Relaxed surfaces of Zr2I7Rb3 (C2/c)

Miller indices refer to the conventional cell with roughly a = 10.2 Å, b = 10.2 Å, c = 36.9 Å, beta = 96.6°. A slab's termination, or an adsorbate's site, needn't be the most stable one. Unless it was free, the lattice is the bulk crystal's, which may come from another functional.

A (001) slab (28 I, 12 Rb and 8 Zr atoms), relaxed in r2SCAN+rVV10 with the first 34 atoms held:
48
Lattice="7.2415 0 0 0.0003 7.2415 0 0 0 48.802" pbc="T T F"
I 2.423 2.106 14.885
I 6.031 2.104 14.887
I 4.228 5.745 15.446
I 0.605 5.705 15.465
Zr 2.416 0.201 17.103
Zr 6.038 0.198 17.104
Zr 0.607 2.822 17.063
Zr 4.227 2.825 17.062
I 6.037 4.52 18.72
I 2.418 4.559 18.701
I 0.6 0.917 19.28
I 4.233 0.919 19.278
Rb 6.034 2.74 22.549
I 2.414 2.709 22.598
Rb 2.417 6.318 22.557
I 6.038 6.344 22.582
Rb 2.41 2.711 26.216
I 6.031 2.722 26.21
I 2.421 6.332 26.21
Rb 6.042 6.343 26.204
I 2.409 2.715 29.838
I 6.044 6.339 29.821
Rb 6.013 2.719 29.871
Rb 2.436 6.336 29.863
I 0.594 0.912 33.139
I 0.592 4.52 33.141
I 4.234 2.716 33.7
I 4.194 6.335 33.719
Zr 1.314 2.715 35.316
Zr 1.311 6.337 35.317
Zr 5.931 0.904 35.356
Zr 5.928 4.526 35.358
I 3.048 0.907 36.955
I 3.008 4.525 36.974
Rb 0.537 0.29 7.963
I 4.158 0.279 7.968
I 0.539 3.911 7.964
Rb 4.159 3.901 7.97
I 0.538 0.286 11.567
Rb 4.158 0.254 11.618
Rb 0.539 3.918 11.606
I 4.161 3.892 11.576
I 6.651 2.72 37.532
I 6.648 6.329 37.534
Rb 4.847 0.871 40.793
Rb 1.29 4.491 40.756
I 1.238 0.871 40.906
I 4.892 4.493 40.894
